Relaxed structures from a DFT study of Ta on W's site in free-standing monolayer WSe2 (2H) under 2% biaxial tension

They can include metastable forms and reference structures, such as a clean host or a free molecule. Learned potentials proposed many of the starting structures, and made any amorphous part.

A slab (Se72TaW35, charge +2, net moment 1 μB), relaxed in r2SCAN+rVV10:
108
Lattice="20.191 0 0 -10.0955 17.4859 0 0 0 19" pbc="T T F"
Se 3.37 1.944 7.858
Se 6.736 1.944 7.856
Se 10.096 1.942 7.852
Se 13.455 1.943 7.857
Se 16.823 1.943 7.863
Se 0 1.99 7.851
Se -1.69 4.883 7.852
Se 1.689 4.877 7.855
Se 5.052 4.859 7.856
Se 8.414 4.856 7.854
Se 11.777 4.858 7.855
Se 15.139 4.86 7.855
Se -3.367 7.778 7.854
Se 0.001 7.779 7.855
Se 3.366 7.777 7.853
Se 6.73 7.77 7.852
Se 10.096 7.769 7.855
Se 13.46 7.77 7.852
Se -5.042 10.679 7.854
Se -1.68 10.685 7.852
Se 1.68 10.686 7.852
Se 5.043 10.678 7.854
Se 8.412 10.679 7.856
Se 11.779 10.68 7.856
Se -6.709 13.579 7.851
Se -3.357 13.595 7.855
Se 0.001 13.596 7.852
Se 3.357 13.594 7.856
Se 6.71 13.58 7.851
Se 10.097 13.598 7.864
Se -8.37 16.487 7.851
Se -5.024 16.508 7.854
Se -1.676 16.51 7.852
Se 1.675 16.512 7.854
Se 5.022 16.506 7.852
Se 8.374 16.491 7.858
Ta 0.013 0.004 9.5
W 6.744 -0.002 9.5
W 10.094 0 9.499
W 1.695 2.941 9.5
W 5.048 2.913 9.5
W 8.419 2.913 9.5
W 11.773 2.914 9.499
W 15.142 2.914 9.5
W -1.692 2.955 9.5
W -3.372 5.838 9.5
W -0.001 5.837 9.5
W 3.372 5.839 9.5
W 6.733 5.832 9.5
W 10.094 5.827 9.5
W 13.46 5.831 9.499
W -1.681 8.748 9.499
W 1.684 8.749 9.5
W 5.048 8.739 9.5
W 8.411 8.738 9.5
W 11.781 8.739 9.5
W 15.141 8.74 9.499
W -6.724 11.646 9.5
W 6.724 11.647 9.5
W -3.359 11.653 9.499
W -0.001 11.655 9.499
W 3.36 11.651 9.5
W 10.096 11.655 9.5
W -8.377 14.54 9.5
W 8.38 14.541 9.5
W -5.039 14.565 9.5
W -1.675 14.568 9.499
W 1.676 14.569 9.499
W 5.039 14.565 9.5
W -6.698 17.481 9.5
W 3.354 17.484 9.5
W 6.689 17.472 9.501
Se 3.37 1.944 11.142
Se 6.736 1.944 11.143
Se 10.096 1.942 11.147
Se 13.455 1.943 11.143
Se 16.823 1.944 11.137
Se -0.001 1.99 11.149
Se -1.69 4.883 11.148
Se 1.689 4.877 11.145
Se 5.052 4.859 11.143
Se 8.414 4.856 11.145
Se 11.777 4.858 11.144
Se 15.139 4.86 11.144
Se -3.367 7.778 11.145
Se 0.001 7.779 11.144
Se 3.366 7.777 11.146
Se 6.73 7.77 11.147
Se 10.096 7.769 11.144
Se 13.46 7.77 11.147
Se -5.041 10.679 11.145
Se -1.68 10.685 11.147
Se 1.68 10.686 11.147
Se 5.043 10.678 11.145
Se 8.411 10.679 11.143
Se 11.779 10.68 11.144
Se -6.708 13.579 11.149
Se -3.356 13.595 11.144
Se 0.001 13.596 11.147
Se 3.356 13.594 11.143
Se 6.71 13.58 11.149
Se 10.097 13.597 11.136
Se -8.369 16.487 11.149
Se -5.024 16.509 11.145
Se -1.676 16.51 11.146
Se 1.674 16.512 11.145
Se 5.021 16.505 11.149
Se 8.375 16.49 11.143

A slab (Se72TaW35, charge +1), relaxed in r2SCAN+rVV10:
108
Lattice="20.191 0 0 -10.0955 17.4859 0 0 0 19" pbc="T T F"
Se 1.686 4.891 7.842
Se -5.015 16.499 7.842
Se 8.37 16.488 7.828
Se 3.355 1.935 7.871
Se 6.732 1.947 7.856
Se 10.101 1.94 7.854
Se 13.451 1.94 7.855
Se 0.007 1.979 7.855
Se 16.816 1.951 7.853
Se -1.693 4.867 7.859
Se 5.054 4.855 7.856
Se 8.41 4.854 7.858
Se 11.777 4.861 7.854
Se 15.145 4.857 7.859
Se -3.367 7.781 7.851
Se 0.002 7.776 7.856
Se 3.364 7.774 7.858
Se 6.731 7.775 7.854
Se 10.099 7.767 7.854
Se 13.458 7.768 7.856
Se -5.039 10.678 7.85
Se -1.684 10.684 7.856
Se 1.682 10.691 7.853
Se 5.046 10.681 7.854
Se 8.407 10.677 7.854
Se 11.779 10.685 7.859
Se -6.726 13.585 7.858
Se -3.36 13.597 7.857
Se 0.005 13.595 7.853
Se 3.357 13.594 7.852
Se 6.725 13.594 7.863
Se 10.099 13.587 7.854
Se -8.378 16.501 7.856
Se -1.68 16.51 7.858
Se 1.679 16.514 7.853
Se 5.041 16.512 7.863
W 6.733 0.005 9.499
W 16.818 0.02 9.5
W 5.041 2.909 9.499
W 8.421 2.907 9.499
W 11.776 2.922 9.499
W 15.131 2.908 9.499
W 18.499 2.92 9.499
W 1.684 2.983 9.499
W -0.001 5.832 9.499
W 3.373 5.826 9.499
W 6.729 5.837 9.499
W 10.092 5.826 9.499
W 13.462 5.825 9.499
W -3.369 5.851 9.499
W -1.681 8.741 9.499
W 5.046 8.742 9.499
W 8.419 8.736 9.499
W 11.777 8.744 9.499
W 15.142 8.741 9.499
W 1.681 8.756 9.499
W -6.712 11.641 9.499
W 10.085 11.648 9.499
W -3.365 11.657 9.499
W -0.003 11.655 9.499
W 3.367 11.653 9.499
W 6.725 11.651 9.5
W -5.045 14.567 9.499
W -1.671 14.562 9.499
W 1.681 14.574 9.499
W 5.028 14.559 9.5
W 8.426 14.554 9.5
W 11.78 14.559 9.499
W -6.667 17.451 9.499
W -0.002 17.483 9.499
W 3.358 17.483 9.499
Ta 10.044 17.455 9.499
Se 3.355 1.935 11.127
Se 6.733 1.947 11.142
Se 10.1 1.94 11.144
Se 13.451 1.94 11.144
Se 0.007 1.979 11.143
Se 16.816 1.951 11.146
Se -1.693 4.867 11.139
Se 5.054 4.855 11.143
Se 8.41 4.854 11.14
Se 11.777 4.861 11.144
Se 15.144 4.857 11.14
Se -3.367 7.781 11.148
Se 0.002 7.776 11.142
Se 3.364 7.774 11.14
Se 6.732 7.775 11.144
Se 10.099 7.767 11.144
Se 13.458 7.768 11.142
Se -5.039 10.678 11.148
Se -1.684 10.684 11.143
Se 1.681 10.691 11.145
Se 5.046 10.681 11.145
Se 8.407 10.677 11.144
Se 11.78 10.685 11.14
Se -6.726 13.584 11.14
Se -3.36 13.597 11.142
Se 0.005 13.595 11.145
Se 3.356 13.594 11.147
Se 6.725 13.594 11.137
Se 10.099 13.587 11.145
Se -8.377 16.501 11.143
Se -1.68 16.51 11.14
Se 1.678 16.514 11.145
Se 5.041 16.512 11.136
Se 1.686 4.891 11.156
Se -5.015 16.499 11.156
Se 8.37 16.488 11.172

A slab (Se72TaW35, charge +1, net moment 2 μB), relaxed in r2SCAN+rVV10:
108
Lattice="20.191 0 0 -10.0955 17.4859 0 0 0 19" pbc="T T F"
Se -0.005 1.993 7.847
Se -8.371 16.484 7.847
Se 3.375 1.948 7.857
Se 6.735 1.941 7.858
Se 10.092 1.944 7.856
Se 13.458 1.944 7.858
Se 16.825 1.942 7.866
Se -1.686 4.886 7.852
Se 1.69 4.871 7.861
Se 5.049 4.863 7.858
Se 8.415 4.858 7.855
Se 11.776 4.856 7.858
Se 15.137 4.861 7.857
Se -3.367 7.776 7.857
Se -0.001 7.781 7.856
Se 3.367 7.779 7.853
Se 6.729 7.768 7.856
Se 10.093 7.771 7.858
Se 13.461 7.771 7.854
Se -5.044 10.682 7.857
Se -1.679 10.687 7.853
Se 1.679 10.684 7.855
Se 5.04 10.681 7.856
Se 8.413 10.682 7.858
Se 11.778 10.679 7.857
Se -6.708 13.582 7.852
Se -3.358 13.595 7.856
Se -0.003 13.599 7.855
Se 3.358 13.596 7.858
Se 6.709 13.579 7.851
Se 10.094 13.6 7.865
Se -5.032 16.514 7.861
Se -1.675 16.512 7.853
Se 1.674 16.511 7.856
Se 5.019 16.507 7.851
Se 8.377 16.494 7.864
Ta 0.032 0.017 9.499
W 3.38 0.007 9.5
W 10.095 0.001 9.5
W 13.447 0 9.5
W 1.696 2.923 9.5
W 5.055 2.918 9.5
W 8.412 2.918 9.5
W 11.774 2.91 9.5
W 15.145 2.917 9.5
W -1.695 2.961 9.5
W 0.002 5.842 9.5
W 3.368 5.846 9.5
W 6.734 5.826 9.5
W 10.096 5.829 9.5
W 13.457 5.834 9.5
W 16.82 5.833 9.5
W -5.049 8.743 9.5
W 1.684 8.744 9.5
W 5.047 8.743 9.5
W 8.407 8.741 9.5
W 11.781 8.737 9.5
W -1.684 8.751 9.5
W 6.723 11.645 9.5
W 13.462 11.649 9.5
W -3.358 11.651 9.5
W 0 11.658 9.5
W 3.357 11.654 9.5
W 10.098 11.658 9.5
W -8.38 14.537 9.5
W 8.374 14.543 9.5
W -5.035 14.567 9.5
W -1.681 14.572 9.5
W 1.676 14.567 9.5
W 5.042 14.569 9.5
W -3.348 17.48 9.5
W 6.685 17.466 9.501
Se 3.375 1.948 11.144
Se 6.735 1.941 11.143
Se 10.092 1.944 11.145
Se 13.457 1.944 11.143
Se 16.825 1.942 11.135
Se -1.686 4.886 11.148
Se 1.69 4.87 11.14
Se 5.049 4.862 11.143
Se 8.415 4.858 11.146
Se 11.776 4.856 11.143
Se 15.137 4.861 11.144
Se -3.367 7.776 11.143
Se -0.001 7.781 11.144
Se 3.367 7.779 11.148
Se 6.729 7.768 11.145
Se 10.093 7.771 11.143
Se 13.461 7.771 11.147
Se -5.044 10.682 11.143
Se -1.679 10.687 11.147
Se 1.679 10.684 11.145
Se 5.04 10.681 11.145
Se 8.413 10.682 11.143
Se 11.778 10.679 11.143
Se -6.708 13.582 11.148
Se -3.358 13.595 11.144
Se -0.003 13.599 11.145
Se 3.358 13.596 11.143
Se 6.709 13.579 11.15
Se 10.094 13.6 11.135
Se -5.032 16.515 11.14
Se -1.675 16.512 11.148
Se 1.674 16.511 11.145
Se 8.379 16.494 11.137
Se -0.005 1.993 11.153
Se -8.371 16.485 11.153
Se 5.019 16.507 11.15

A slab (Se72TaW35, net moment 1 μB), relaxed in r2SCAN+rVV10:
108
Lattice="20.191 0 0 -10.0955 17.4859 0 0 0 19" pbc="T T F"
Se -1.685 4.885 7.847
Se -8.371 16.489 7.832
Se 5.022 16.502 7.847
Se 3.372 1.946 7.856
Se 6.736 1.942 7.857
Se 10.094 1.942 7.856
Se 13.459 1.944 7.857
Se 16.832 1.939 7.871
Se -0.003 1.98 7.855
Se 1.691 4.868 7.858
Se 5.049 4.858 7.859
Se 8.414 4.858 7.856
Se 11.779 4.856 7.859
Se 15.141 4.857 7.857
Se -3.365 7.776 7.858
Se 0.001 7.777 7.858
Se 3.367 7.778 7.854
Se 6.732 7.77 7.858
Se 10.095 7.769 7.856
Se 13.461 7.773 7.856
Se -5.044 10.683 7.855
Se -1.681 10.688 7.855
Se 1.683 10.685 7.857
Se 5.043 10.68 7.853
Se 8.412 10.684 7.859
Se 11.782 10.681 7.857
Se -6.723 13.591 7.86
Se -3.36 13.596 7.855
Se -0.002 13.597 7.855
Se 3.361 13.596 7.858
Se 6.725 13.587 7.858
Se 10.096 13.592 7.856
Se -5.037 16.512 7.86
Se -1.679 16.512 7.855
Se 1.678 16.511 7.858
Se 8.379 16.498 7.854
W 3.379 0.008 9.5
W 10.095 -0.001 9.499
W 13.456 0 9.5
W 1.695 2.927 9.5
W 5.054 2.912 9.5
W 8.415 2.917 9.5
W 11.775 2.91 9.499
W 15.144 2.913 9.5
W -1.685 2.971 9.5
W -3.368 5.832 9.5
W 0 5.834 9.5
W 3.369 5.844 9.5
W 6.732 5.828 9.5
W 10.096 5.828 9.499
W 13.462 5.833 9.499
W -5.047 8.743 9.499
W 1.685 8.744 9.5
W 5.047 8.743 9.5
W 8.414 8.741 9.5
W 11.777 8.739 9.5
W -1.681 8.75 9.499
W -6.723 11.649 9.5
W 6.719 11.646 9.5
W -3.363 11.655 9.499
W 0.001 11.656 9.499
W 3.365 11.654 9.499
W 10.101 11.652 9.5
W -5.036 14.564 9.5
W -1.68 14.57 9.499
W 1.677 14.566 9.499
W 5.043 14.568 9.5
W 8.408 14.554 9.5
W 11.778 14.554 9.5
Ta -10.056 17.462 9.5
W -3.355 17.483 9.5
W 6.68 17.459 9.5
Se 3.372 1.946 11.143
Se 6.736 1.942 11.142
Se 10.094 1.941 11.143
Se 13.459 1.944 11.142
Se 16.832 1.939 11.129
Se -0.003 1.98 11.145
Se 1.691 4.868 11.141
Se 5.049 4.858 11.14
Se 8.414 4.858 11.143
Se 11.779 4.856 11.14
Se 15.141 4.858 11.142
Se -3.365 7.776 11.141
Se 0.001 7.777 11.142
Se 3.367 7.778 11.146
Se 6.732 7.77 11.141
Se 10.095 7.769 11.143
Se 13.461 7.773 11.143
Se -5.044 10.683 11.144
Se -1.681 10.688 11.144
Se 1.683 10.685 11.142
Se 5.043 10.681 11.146
Se 8.412 10.684 11.14
Se 11.782 10.681 11.142
Se -6.723 13.591 11.139
Se -3.359 13.596 11.144
Se -0.002 13.597 11.144
Se 3.361 13.596 11.141
Se 6.725 13.587 11.141
Se 10.096 13.591 11.143
Se -5.037 16.512 11.139
Se -1.678 16.512 11.144
Se 1.678 16.511 11.141
Se 8.379 16.497 11.146
Se -1.685 4.886 11.153
Se -8.37 16.489 11.168
Se 5.022 16.502 11.153

A slab (Se72TaW35, charge +1, net moment 2 μB), relaxed in HSE06:
108
Lattice="20.1177 0 0 -10.0589 17.4225 0 0 0 19" pbc="T T F"
Se -1.681 4.877 7.849
Se -6.676 13.528 7.85
Se 6.68 13.525 7.849
Se -8.332 16.419 7.849
Se 4.994 16.444 7.848
Se 3.365 1.942 7.859
Se 6.713 1.936 7.862
Se 10.056 1.938 7.859
Se 13.407 1.938 7.861
Se 16.765 1.937 7.873
Se -0.005 1.997 7.85
Se 5.033 4.845 7.862
Se 8.385 4.841 7.858
Se 11.734 4.839 7.862
Se 15.082 4.845 7.86
Se 1.687 4.854 7.863
Se -3.355 7.75 7.861
Se 6.706 7.74 7.859
Se 10.058 7.742 7.862
Se 13.412 7.743 7.856
Se 0.002 7.753 7.861
Se 3.356 7.751 7.856
Se -5.024 10.642 7.861
Se -1.672 10.649 7.856
Se 1.674 10.646 7.858
Se 5.023 10.64 7.86
Se 8.383 10.641 7.861
Se 11.737 10.639 7.86
Se -3.344 13.547 7.861
Se -0.002 13.549 7.858
Se 3.345 13.546 7.863
Se 10.06 13.55 7.872
Se 8.342 16.431 7.874
Se -5.011 16.456 7.863
Se -1.668 16.453 7.856
Se 1.667 16.452 7.86
Ta 0.046 0.024 9.5
W 3.373 0.009 9.5
W 10.057 0.002 9.5
W 13.4 0 9.5
W 1.694 2.915 9.5
W 5.036 2.907 9.501
W 8.384 2.908 9.501
W 11.731 2.901 9.5
W 15.087 2.908 9.5
W -1.688 2.97 9.5
W -3.358 5.813 9.5
W 0.001 5.818 9.5
W 3.359 5.825 9.501
W 6.711 5.807 9.501
W 10.059 5.807 9.501
W 13.41 5.814 9.5
W -1.676 8.72 9.5
W 1.681 8.714 9.5
W 5.031 8.709 9.5
W 8.378 8.708 9.501
W 11.74 8.706 9.5
W 15.086 8.71 9.5
W -3.344 11.61 9.5
W 0 11.615 9.5
W 3.347 11.609 9.5
W 6.701 11.605 9.5
W 10.062 11.612 9.5
W 13.414 11.607 9.5
W -8.332 14.475 9.5
W -5.02 14.514 9.5
W -1.672 14.521 9.5
W 1.669 14.516 9.5
W 5.026 14.516 9.5
W 8.332 14.477 9.5
W -3.334 17.419 9.501
W 6.644 17.397 9.5
Se 3.365 1.942 11.143
Se 6.713 1.936 11.14
Se 10.056 1.938 11.142
Se 13.407 1.938 11.14
Se 16.765 1.937 11.127
Se -0.005 1.996 11.15
Se 5.033 4.845 11.14
Se 8.385 4.841 11.143
Se 11.734 4.839 11.139
Se 15.082 4.844 11.141
Se 1.687 4.854 11.138
Se -3.354 7.75 11.139
Se 6.706 7.74 11.142
Se 10.058 7.742 11.139
Se 13.413 7.743 11.145
Se 0.002 7.753 11.14
Se 3.356 7.751 11.145
Se -5.024 10.642 11.139
Se -1.672 10.649 11.144
Se 1.674 10.646 11.143
Se 5.023 10.64 11.141
Se 8.383 10.641 11.14
Se 11.737 10.639 11.141
Se -3.344 13.547 11.14
Se -0.001 13.549 11.142
Se 3.345 13.546 11.138
Se 10.06 13.55 11.129
Se 8.342 16.431 11.126
Se -5.011 16.456 11.138
Se -1.668 16.453 11.145
Se 1.668 16.452 11.141
Se -1.681 4.877 11.151
Se -6.676 13.528 11.151
Se 6.68 13.525 11.152
Se -8.332 16.419 11.151
Se 4.994 16.444 11.152

A slab (Se72TaW35, charge +1), relaxed in HSE06:
108
Lattice="20.1177 0 0 -10.0589 17.4225 0 0 0 19" pbc="T T F"
Se 1.679 4.882 7.837
Se -4.991 16.435 7.838
Se 8.334 16.426 7.821
Se 3.339 1.928 7.88
Se 6.708 1.94 7.859
Se 10.063 1.935 7.857
Se 13.401 1.935 7.858
Se 16.752 1.944 7.856
Se 0.008 1.979 7.864
Se 5.034 4.839 7.858
Se 8.38 4.838 7.862
Se 11.733 4.843 7.857
Se 15.087 4.841 7.863
Se -1.689 4.851 7.863
Se -0.001 7.75 7.861
Se 3.352 7.748 7.863
Se 6.707 7.747 7.856
Se 10.061 7.739 7.857
Se 13.408 7.741 7.86
Se -3.356 7.753 7.853
Se -5.022 10.639 7.853
Se -1.678 10.646 7.859
Se 5.027 10.644 7.857
Se 8.376 10.638 7.857
Se 11.736 10.644 7.862
Se 1.675 10.653 7.856
Se -6.702 13.534 7.862
Se -3.348 13.547 7.861
Se 0.005 13.547 7.856
Se 3.346 13.547 7.856
Se 6.702 13.543 7.867
Se 10.06 13.535 7.855
Se -8.341 16.439 7.863
Se -1.673 16.452 7.863
Se 1.672 16.454 7.857
Se 5.021 16.455 7.868
W 6.704 0.004 9.499
W 10.06 0.001 9.5
W 13.4 0 9.5
W 16.76 0.02 9.5
W 5.025 2.901 9.499
W 8.388 2.896 9.499
W 11.732 2.91 9.5
W 15.076 2.898 9.5
W 18.424 2.912 9.5
W 1.676 2.994 9.499
W -3.358 5.831 9.499
W 0.003 5.81 9.499
W 3.356 5.804 9.499
W 6.703 5.816 9.499
W 10.057 5.807 9.499
W 13.409 5.806 9.499
W -5.03 8.711 9.499
W -1.68 8.711 9.499
W 1.674 8.725 9.499
W 5.031 8.712 9.499
W 8.386 8.704 9.499
W 11.733 8.71 9.499
W -6.688 11.599 9.499
W -3.355 11.612 9.499
W -0.001 11.614 9.499
W 3.352 11.613 9.499
W 6.7 11.604 9.499
W 10.048 11.607 9.499
W -5.026 14.519 9.499
W -1.665 14.51 9.499
W 1.675 14.519 9.5
W 5.012 14.509 9.5
W 8.397 14.504 9.5
W 11.734 14.499 9.5
W -6.628 17.376 9.499
Ta 9.992 17.383 9.498
Se 3.339 1.928 11.118
Se 6.708 1.94 11.139
Se 10.063 1.935 11.142
Se 13.401 1.935 11.142
Se 16.752 1.944 11.145
Se 0.008 1.978 11.135
Se 5.034 4.839 11.139
Se 8.38 4.838 11.136
Se 11.733 4.843 11.142
Se 15.087 4.842 11.136
Se -1.688 4.852 11.137
Se -0.001 7.75 11.138
Se 3.352 7.748 11.135
Se 6.707 7.747 11.141
Se 10.061 7.739 11.141
Se 13.408 7.741 11.138
Se -3.356 7.754 11.146
Se -5.022 10.639 11.145
Se -1.678 10.646 11.139
Se 5.027 10.643 11.142
Se 8.376 10.637 11.141
Se 11.736 10.644 11.136
Se 1.675 10.653 11.143
Se -6.702 13.534 11.137
Se -3.348 13.547 11.138
Se 0.005 13.547 11.143
Se 3.345 13.546 11.144
Se 6.702 13.543 11.132
Se 10.06 13.535 11.144
Se -8.342 16.44 11.136
Se -1.673 16.452 11.135
Se 1.672 16.454 11.143
Se 5.021 16.455 11.133
Se 1.679 4.882 11.161
Se -4.991 16.435 11.161
Se 8.335 16.427 11.179

A slab (Se72TaW35, charge +1), relaxed in HSE06:
108
Lattice="20.1177 0 0 -10.0589 17.4225 0 0 0 19" pbc="T T F"
Se -1.678 4.877 7.845
Se -8.334 16.421 7.833
Se 4.993 16.442 7.842
Se 3.366 1.94 7.858
Se 6.711 1.935 7.862
Se 10.056 1.939 7.86
Se 13.409 1.937 7.859
Se 16.767 1.931 7.879
Se -0.005 1.985 7.856
Se 5.032 4.846 7.862
Se 8.386 4.84 7.859
Se 11.734 4.838 7.863
Se 15.084 4.845 7.86
Se 1.684 4.851 7.862
Se -3.356 7.749 7.862
Se 6.705 7.74 7.86
Se 10.058 7.744 7.862
Se 13.414 7.743 7.858
Se 0.002 7.754 7.861
Se 3.358 7.75 7.857
Se -5.026 10.647 7.861
Se -1.672 10.649 7.857
Se 1.674 10.646 7.859
Se 5.025 10.644 7.858
Se 8.385 10.643 7.864
Se 11.736 10.639 7.86
Se -6.69 13.536 7.858
Se -3.349 13.547 7.86
Se 3.35 13.545 7.863
Se 6.693 13.533 7.855
Se 10.06 13.547 7.861
Se -0.002 13.551 7.859
Se 8.346 16.435 7.865
Se -5.015 16.457 7.864
Se -1.669 16.452 7.856
Se 1.667 16.452 7.862
W 3.366 0.009 9.5
W 10.055 0.004 9.501
W 13.404 0 9.5
W 1.695 2.913 9.5
W 5.035 2.909 9.501
W 8.383 2.907 9.501
W 11.735 2.899 9.501
W 15.085 2.909 9.5
W -1.682 2.976 9.5
W -3.353 5.811 9.501
W 0 5.819 9.501
W 3.356 5.822 9.501
W 6.712 5.806 9.501
W 10.059 5.81 9.501
W 13.41 5.812 9.501
W -5.032 8.714 9.501
W -1.678 8.719 9.501
W 1.682 8.714 9.501
W 5.031 8.714 9.501
W 8.378 8.707 9.501
W 11.741 8.705 9.501
W -3.345 11.611 9.501
W 0.001 11.617 9.501
W 3.348 11.608 9.501
W 6.699 11.606 9.501
W 10.065 11.616 9.501
W 13.412 11.606 9.501
W -8.365 14.491 9.5
W -5.022 14.515 9.501
W -1.676 14.519 9.501
W 1.672 14.513 9.501
W 5.027 14.521 9.5
W 8.363 14.485 9.5
Ta -10.005 17.41 9.499
W -3.335 17.418 9.501
W 6.637 17.385 9.5
Se 3.365 1.939 11.143
Se 6.71 1.935 11.14
Se 10.057 1.939 11.143
Se 13.41 1.937 11.141
Se 16.767 1.931 11.121
Se -0.006 1.984 11.143
Se 5.032 4.846 11.14
Se 8.386 4.84 11.143
Se 11.734 4.838 11.139
Se 15.085 4.845 11.141
Se 1.684 4.85 11.139
Se -3.356 7.749 11.14
Se 3.358 7.75 11.145
Se 6.705 7.74 11.142
Se 10.058 7.744 11.141
Se 13.414 7.743 11.144
Se 0.002 7.754 11.14
Se -5.026 10.647 11.141
Se -1.672 10.649 11.145
Se 1.674 10.646 11.143
Se 5.025 10.645 11.144
Se 8.385 10.643 11.138
Se 11.736 10.64 11.142
Se -6.691 13.536 11.143
Se -3.349 13.547 11.141
Se 3.351 13.545 11.138
Se 6.693 13.534 11.146
Se 10.06 13.547 11.14
Se -0.002 13.551 11.143
Se 8.346 16.435 11.134
Se -5.016 16.457 11.137
Se -1.669 16.452 11.146
Se 1.668 16.452 11.139
Se -1.678 4.877 11.155
Se -8.335 16.421 11.167
Se 4.993 16.442 11.158

A slab (Se72TaW35, net moment 1 μB), relaxed in HSE06:
108
Lattice="20.1177 0 0 -10.0589 17.4225 0 0 0 19" pbc="T T F"
Se -1.68 4.877 7.845
Se -8.333 16.426 7.829
Se 4.996 16.438 7.846
Se 3.362 1.938 7.859
Se 6.712 1.936 7.86
Se 10.057 1.936 7.86
Se 13.408 1.937 7.861
Se 16.771 1.932 7.881
Se -0.003 1.978 7.862
Se 5.032 4.842 7.863
Se 8.384 4.841 7.86
Se 11.735 4.839 7.863
Se 15.086 4.842 7.861
Se 1.685 4.852 7.861
Se 3.355 7.75 7.857
Se 6.707 7.743 7.861
Se 10.059 7.742 7.86
Se 13.411 7.745 7.86
Se -3.354 7.75 7.862
Se 0.003 7.75 7.862
Se -5.025 10.645 7.859
Se -1.675 10.649 7.859
Se 1.676 10.647 7.86
Se 5.025 10.642 7.857
Se 8.381 10.644 7.863
Se 11.738 10.642 7.861
Se -6.699 13.54 7.863
Se -3.349 13.548 7.86
Se -0.001 13.548 7.859
Se 3.348 13.545 7.862
Se 6.699 13.537 7.862
Se 10.061 13.541 7.86
Se 8.344 16.436 7.863
Se -5.016 16.453 7.863
Se -1.672 16.452 7.859
Se 1.67 16.452 7.863
W 3.37 0.007 9.5
W 6.718 -0.001 9.5
W 10.056 0.001 9.5
W 13.407 -0.001 9.5
W 1.696 2.919 9.5
W 5.035 2.903 9.499
W 8.385 2.906 9.5
W 11.733 2.9 9.5
W 15.084 2.906 9.5
W -1.678 2.979 9.5
W -3.355 5.812 9.5
W -0.001 5.814 9.5
W 3.357 5.822 9.499
W 6.709 5.808 9.499
W 10.058 5.808 9.5
W 13.413 5.811 9.5
W -5.031 8.713 9.5
W -1.675 8.719 9.5
W 1.681 8.714 9.5
W 5.029 8.712 9.5
W 8.384 8.708 9.5
W 11.735 8.707 9.5
W -6.699 11.605 9.5
W -3.35 11.613 9.5
W 0 11.615 9.5
W 3.353 11.61 9.5
W 6.695 11.604 9.5
W 10.063 11.61 9.5
W -5.021 14.514 9.5
W -1.673 14.517 9.5
W 1.671 14.513 9.5
W 5.023 14.516 9.501
W 8.379 14.494 9.501
W 11.738 14.5 9.5
Ta -10.005 17.391 9.5
W 6.64 17.386 9.501
Se 3.363 1.938 11.14
Se 6.712 1.936 11.138
Se 10.057 1.936 11.14
Se 13.408 1.937 11.14
Se 16.771 1.933 11.12
Se -0.003 1.979 11.137
Se 5.032 4.842 11.136
Se 8.384 4.841 11.139
Se 11.735 4.84 11.137
Se 15.086 4.842 11.139
Se 1.685 4.852 11.138
Se 3.355 7.749 11.142
Se 6.707 7.742 11.138
Se 10.059 7.741 11.14
Se 13.411 7.745 11.14
Se -3.354 7.75 11.137
Se 0.003 7.75 11.137
Se -5.025 10.645 11.141
Se -1.675 10.649 11.141
Se 1.676 10.647 11.139
Se 5.025 10.641 11.143
Se 8.381 10.643 11.137
Se 11.738 10.642 11.139
Se -6.698 13.54 11.136
Se -3.349 13.548 11.139
Se -0.002 13.548 11.141
Se 3.348 13.545 11.138
Se 6.699 13.537 11.139
Se 10.062 13.541 11.141
Se 8.344 16.436 11.138
Se -5.016 16.454 11.136
Se -1.673 16.452 11.141
Se 1.67 16.452 11.137
Se -1.679 4.877 11.155
Se -8.332 16.426 11.171
Se 4.995 16.438 11.155
